Relaxed structures: P63/mmc Re(0001) on P-62m CaAgP(10-10)

9 cells of Re(0001) on 2 of CaAgP(10-10), with [2-1-10] along [1-213]; the film is strained by +1.1% and −2.0% in the plane and +0.3% along its normal. The learned potential PET-MAD placed the film on the substrate, for up to three pairs of terminations. DFT then relaxed up to 6 Å on each side of the interface, with the rest of the substrate held and the rest of the film rigid, and the same atoms of each slab alone.

The interface (Ag24Ca24P24Re54), relaxed in r2SCAN+rVV10:
126
Lattice="4.1728 7.004 0 -4.1728 7.004 0 0 0 50.4" pbc="T T F"
P 0.003 0.016 7.427
Ca -0.001 2.828 7.435
P 0.003 7.02 7.427
Ca -0.001 9.832 7.435
Ag -2.085 5.462 7.576
Ag 2.088 5.462 7.576
Ag -2.09 7.916 8.902
Ag 2.083 7.916 8.902
P -2.086 10.497 9.307
P 2.086 10.497 9.307
Ca -0.001 5.591 9.91
Ca 0 12.595 9.91
Ca -0.001 2.028 10.937
Ca -0.001 9.032 10.937
P -2.087 7.003 11.447
P 2.086 7.003 11.447
Ag -2.086 4.381 11.917
Ag 2.086 4.381 11.917
P 0 3.502 13.44
Ca 0 6.391 13.44
Ag -2.086 8.747 13.44
Ag 2.086 8.747 13.44
P 0 10.506 13.44
Ca 0 13.395 13.44
Ag -2.086 4.381 14.963
Ag 2.086 4.381 14.963
P -2.086 7.004 15.461
P 2.086 7.004 15.461
Ca 0 2.057 15.942
Ca 0 9.061 15.942
Ca 0 5.559 17.003
Ca 0 12.563 17.003
P -2.086 3.502 17.483
P 2.086 3.502 17.483
Ag -2.086 7.883 17.982
Ag 2.086 7.883 17.982
P 0 0 19.505
Ca 0 2.889 19.505
Ag -2.086 5.245 19.505
Ag 2.086 5.245 19.505
P 0 7.004 19.505
Ca 0 9.893 19.505
Ag -2.086 7.883 21.028
Ag 2.086 7.883 21.028
P -2.086 3.502 21.527
P 2.086 3.502 21.527
Ca 0 5.559 22.008
Ca 0 12.563 22.008
Ca 0 2.057 23.069
Ca 0 9.061 23.069
P -2.086 7.004 23.549
P 2.086 7.004 23.549
Ag -2.086 4.381 24.048
Ag 2.086 4.381 24.048
P 0.011 3.495 25.606
Ca 0.006 6.393 25.556
Ag -2.086 8.77 25.556
Ag 2.086 8.769 25.58
P -0.011 10.499 25.607
Ca -0.006 13.397 25.556
Ag -2.086 4.357 27.083
Ag 2.087 4.419 27.106
P -2.086 6.965 27.446
P 2.086 6.979 27.485
Ca 0.082 2.122 28.172
Ca -0.08 9.123 28.174
Ca -0.057 5.548 29.207
Ca 0.057 12.547 29.206
Ag 2.093 7.85 29.713
Ag -2.089 7.627 29.764
P 2.084 10.352 29.9
P 2.083 3.724 30.022
Re -0.741 2.233 31.927
Re -2.091 4.622 31.938
Re -2.091 9.186 31.93
Re 0.733 9.236 31.925
Re 0.719 4.543 32.003
Re -0.728 11.548 32.003
Re 2.081 6.823 32.125
Re -3.513 6.919 32.073
Re -0.672 6.918 32.076
Re 0.679 1.491 34.126
Re -0.725 3.802 34.09
Re 2.082 3.788 34.097
Re -0.688 8.495 34.126
Re 2.082 8.479 34.093
Re 0.715 10.806 34.09
Re -2.092 6.141 34.158
Re 0.68 6.117 34.19
Re 3.483 6.118 34.19
Re -0.701 2.224 36.429
Re 0.691 4.548 36.429
Re -2.091 4.56 36.438
Re -3.481 6.896 36.441
Re -0.702 6.897 36.441
Re 2.081 6.897 36.449
Re -2.091 9.232 36.441
Re 0.691 9.229 36.429
Re -0.701 11.552 36.428
Re 0.691 1.475 38.613
Re -0.7 3.809 38.613
Re 2.082 3.809 38.613
Re -2.091 6.144 38.613
Re 0.691 6.144 38.613
Re 3.473 6.144 38.613
Re -0.7 8.479 38.613
Re 2.082 8.479 38.613
Re 0.691 10.813 38.613
Re -0.703 2.237 40.876
Re -2.094 4.572 40.876
Re 0.688 4.572 40.876
Re -3.485 6.907 40.876
Re -0.703 6.907 40.876
Re 2.079 6.907 40.876
Re -2.094 9.242 40.876
Re 0.688 9.242 40.876
Re -0.703 11.576 40.876
Re 0.69 1.477 43.007
Re -0.701 3.812 43.007
Re 2.08 3.812 43.007
Re -2.092 6.146 43.007
Re 0.69 6.146 43.007
Re 3.471 6.146 43.007
Re -0.701 8.481 43.007
Re 2.08 8.481 43.007
Re 0.69 10.816 43.007

The strained slab of P63/mmc Re(0001) alone (Re54), relaxed in r2SCAN+rVV10:
54
Lattice="4.1728 7.004 0 -4.1728 7.004 0 0 0 25.6" pbc="T T F"
Re -0.699 2.263 7.317
Re -2.09 4.598 7.317
Re 0.692 4.598 7.317
Re -3.481 6.932 7.317
Re -0.699 6.932 7.317
Re 2.083 6.932 7.317
Re -2.09 9.267 7.317
Re 0.692 9.267 7.317
Re -0.699 11.602 7.317
Re 0.692 1.484 9.418
Re -0.699 3.819 9.418
Re 2.083 3.819 9.418
Re -2.09 6.154 9.418
Re 0.692 6.154 9.418
Re 3.474 6.154 9.418
Re -0.699 8.488 9.418
Re 2.083 8.488 9.418
Re 0.692 10.823 9.418
Re -0.699 2.273 11.727
Re -2.09 4.608 11.727
Re 0.692 4.608 11.727
Re -3.481 6.943 11.727
Re -0.699 6.943 11.727
Re 2.083 6.943 11.727
Re -2.09 9.277 11.727
Re 0.692 9.277 11.727
Re -0.699 11.612 11.727
Re 0.692 1.514 13.91
Re -0.699 3.849 13.91
Re 2.083 3.849 13.91
Re -2.09 6.184 13.91
Re 0.692 6.184 13.91
Re 3.474 6.184 13.91
Re -0.699 8.518 13.91
Re 2.083 8.518 13.91
Re 0.692 10.853 13.91
Re -0.702 2.277 16.173
Re -2.093 4.612 16.173
Re 0.689 4.612 16.173
Re -3.483 6.946 16.173
Re -0.702 6.946 16.173
Re 2.08 6.946 16.173
Re -2.093 9.281 16.173
Re 0.689 9.281 16.173
Re -0.702 11.616 16.173
Re 0.691 1.516 18.305
Re -0.7 3.851 18.305
Re 2.082 3.851 18.305
Re -2.091 6.186 18.305
Re 0.691 6.186 18.305
Re 3.473 6.186 18.305
Re -0.7 8.521 18.305
Re 2.082 8.521 18.305
Re 0.691 10.855 18.305

The interface (Ag24Ca24P24Re54), relaxed in r2SCAN+rVV10:
126
Lattice="4.1728 7.004 0 -4.1728 7.004 0 0 0 50.4" pbc="T T F"
Ag -2.088 8.211 7.286
Ag 2.085 8.211 7.286
P -2.086 3.642 7.552
P 2.087 3.642 7.552
Ca 0.001 5.488 7.811
Ca 0.001 12.492 7.811
Ca -0.002 2.212 9.095
Ca -0.002 9.216 9.095
P -2.087 6.979 9.495
P 2.086 6.979 9.495
Ag -2.091 4.417 10.043
Ag 2.081 4.417 10.043
Ca -0.001 6.405 11.512
Ag -2.086 8.757 11.543
Ag 2.087 8.757 11.543
Ca -0.001 13.409 11.512
P 0.002 3.528 11.609
P 0.002 10.532 11.609
Ag -2.086 4.381 13.054
Ag 2.086 4.381 13.054
P -2.086 7.004 13.553
P 2.086 7.004 13.553
Ca 0 2.057 14.034
Ca 0 9.061 14.034
Ca 0 5.559 15.095
Ca 0 12.563 15.095
P -2.086 3.502 15.575
P 2.086 3.502 15.575
Ag -2.086 7.883 16.074
Ag 2.086 7.883 16.074
P 0 0 17.597
Ca 0 2.889 17.597
Ag -2.086 5.245 17.597
Ag 2.086 5.245 17.597
P 0 7.004 17.597
Ca 0 9.893 17.597
Ag -2.086 7.883 19.12
Ag 2.086 7.883 19.12
P -2.086 3.502 19.619
P 2.086 3.502 19.619
Ca 0 5.559 20.099
Ca 0 12.563 20.099
Ca 0 2.057 21.16
Ca 0 9.061 21.16
P -2.086 7.004 21.641
P 2.086 7.004 21.641
Ag -2.086 4.381 22.14
Ag 2.086 4.381 22.14
P 0 3.502 23.663
Ca 0 6.391 23.663
Ag -2.086 8.747 23.663
Ag 2.086 8.747 23.663
P 0 10.506 23.663
Ca 0 13.395 23.663
Ag -2.059 4.413 25.178
Ag 2.062 4.413 25.178
P -2.085 7.005 25.713
P 2.088 7.004 25.714
Ca 0.001 2.071 26.128
Ca 0.002 9.045 26.117
Ca 0.002 12.534 27.206
Ca 0.002 5.63 27.336
P -2.067 10.466 27.634
P 2.072 10.467 27.634
Ag -2.26 7.806 28.296
Ag 2.264 7.803 28.3
Ca 0.003 9.583 29.541
Ca 0.002 3.064 29.576
Ag -2.346 5.062 29.636
Ag 2.356 5.059 29.637
P 0.008 0.226 30.053
P 0.011 6.661 30.137
Re 0.01 12.691 31.946
Re -2.754 8.111 31.979
Re 2.775 8.111 31.982
Re -1.33 5.743 32.096
Re 1.351 5.744 32.098
Re 0.011 8.099 32.145
Re -1.423 10.438 32.178
Re 1.444 10.438 32.177
Re 0.012 3.385 32.299
Re 0.011 0.316 34.1
Re -2.778 5.018 34.223
Re 2.8 5.018 34.224
Re -1.378 7.325 34.207
Re 1.4 7.325 34.208
Re -1.403 2.62 34.275
Re 1.425 2.62 34.275
Re 0.011 5.014 34.268
Re 0.011 9.673 34.257
Re 0.011 3.422 36.539
Re -1.388 5.755 36.539
Re 1.411 5.755 36.539
Re -2.787 8.079 36.537
Re 0.011 8.083 36.527
Re 2.809 8.079 36.536
Re -1.384 10.42 36.538
Re 1.406 10.42 36.538
Re 0.011 12.757 36.528
Re 0.012 0.333 38.711
Re -1.379 2.667 38.711
Re 1.403 2.667 38.711
Re -2.77 5.002 38.711
Re 0.012 5.002 38.711
Re 2.793 5.002 38.711
Re -1.379 7.337 38.711
Re 1.403 7.337 38.711
Re 0.012 9.671 38.711
Re 0.009 3.43 40.975
Re -1.382 5.765 40.975
Re 1.4 5.765 40.975
Re -2.773 8.1 40.975
Re 0.009 8.1 40.975
Re 2.791 8.1 40.975
Re -1.382 10.434 40.975
Re 1.4 10.434 40.975
Re 0.009 12.769 40.975
Re 0.01 0.335 43.106
Re -1.381 2.67 43.106
Re 1.401 2.67 43.106
Re -2.772 5.004 43.106
Re 0.01 5.004 43.106
Re 2.792 5.004 43.106
Re -1.381 7.339 43.106
Re 1.401 7.339 43.106
Re 0.01 9.674 43.106

The interface (Ag24Ca24P24Re54), relaxed in r2SCAN+rVV10:
126
Lattice="4.1728 7.004 0 -4.1728 7.004 0 0 0 50.4" pbc="T T F"
Ca -0.002 1.841 7.157
Ca -0.002 8.845 7.157
P -2.089 7.099 7.609
P 2.083 7.099 7.609
Ag -2.091 4.626 8.244
Ag 2.081 4.626 8.244
P 0 3.505 9.535
P 0 10.509 9.535
Ca -0.003 6.436 9.565
Ag -2.088 8.783 9.632
Ag 2.085 8.783 9.632
Ca -0.003 13.44 9.565
Ag -2.087 4.391 11.147
Ag 2.085 4.391 11.147
P -2.088 7.015 11.65
P 2.085 7.015 11.65
Ca 0 2.057 12.098
Ca 0 9.061 12.098
Ca 0 5.559 13.159
Ca 0 12.563 13.159
P -2.086 3.502 13.639
P 2.086 3.502 13.639
Ag -2.086 7.883 14.138
Ag 2.086 7.883 14.138
P 0 0 15.661
Ca 0 2.889 15.661
Ag -2.086 5.245 15.661
Ag 2.086 5.245 15.661
P 0 7.004 15.661
Ca 0 9.893 15.661
Ag -2.086 7.883 17.184
Ag 2.086 7.883 17.184
P -2.086 3.502 17.683
P 2.086 3.502 17.683
Ca 0 5.559 18.163
Ca 0 12.563 18.163
Ca 0 2.057 19.224
Ca 0 9.061 19.224
P -2.086 7.004 19.705
P 2.086 7.004 19.705
Ag -2.086 4.381 20.204
Ag 2.086 4.381 20.204
P 0 3.502 21.727
Ca 0 6.391 21.727
Ag -2.086 8.747 21.727
Ag 2.086 8.747 21.727
P 0 10.506 21.727
Ca 0 13.395 21.727
Ag -2.086 4.381 23.25
Ag 2.086 4.381 23.25
P -2.086 7.004 23.749
P 2.086 7.004 23.749
Ca 0 2.057 24.229
Ca 0 9.061 24.229
Ca -0.031 5.515 25.178
Ca 0.035 12.541 25.276
P -2.05 10.469 25.794
P -2.098 3.521 25.86
Ag 2.085 7.985 26.191
Ag -2.095 7.923 26.257
Ag 2.091 5.401 27.43
P 0.006 7.001 27.484
P -0.064 0.146 27.677
Ca 0.063 3.011 27.84
Ag -2.095 5.376 27.786
Ca 0.108 9.665 28.12
Ag -2.44 7.778 29.658
Ag 2.868 8.171 29.781
Ca 0.221 5.868 29.925
Ca -0.262 12.415 29.889
P -2.137 10.281 30.242
P -1.998 3.892 30.276
Re 0.734 2.193 32.146
Re -0.737 9.192 32.081
Re 2.077 9.181 32.15
Re 2.077 4.556 32.347
Re -2.078 6.852 32.323
Re -0.723 4.512 32.369
Re 3.493 6.942 32.376
Re 0.759 11.503 32.39
Re 0.71 6.967 32.455
Re -2.081 8.453 34.345
Re -0.688 1.463 34.396
Re -2.07 3.765 34.435
Re 0.722 3.759 34.428
Re 0.687 8.489 34.425
Re -0.707 10.761 34.407
Re -3.468 6.117 34.464
Re -0.697 6.11 34.476
Re 2.102 6.115 34.494
Re 0.699 2.192 36.731
Re -0.685 4.529 36.724
Re 2.092 4.528 36.726
Re -2.08 6.873 36.739
Re 0.7 6.862 36.734
Re 3.486 6.862 36.742
Re -0.692 9.201 36.748
Re 2.094 9.198 36.74
Re 0.7 11.533 36.713
Re -0.69 1.442 38.909
Re -2.08 3.777 38.909
Re 0.701 3.777 38.909
Re -3.471 6.112 38.909
Re -0.69 6.112 38.909
Re 2.092 6.112 38.909
Re -2.08 8.446 38.909
Re 0.701 8.446 38.909
Re -0.69 10.781 38.909
Re 0.698 2.205 41.172
Re -0.692 4.54 41.172
Re 2.09 4.54 41.172
Re -2.083 6.874 41.172
Re 0.698 6.874 41.172
Re 3.48 6.874 41.172
Re -0.692 9.209 41.172
Re 2.089 9.209 41.172
Re 0.698 11.544 41.172
Re -0.691 1.444 43.304
Re -2.082 3.779 43.304
Re 0.7 3.779 43.304
Re -3.473 6.114 43.304
Re -0.691 6.114 43.304
Re 2.091 6.114 43.304
Re -2.082 8.448 43.304
Re 0.7 8.448 43.304
Re -0.691 10.783 43.304
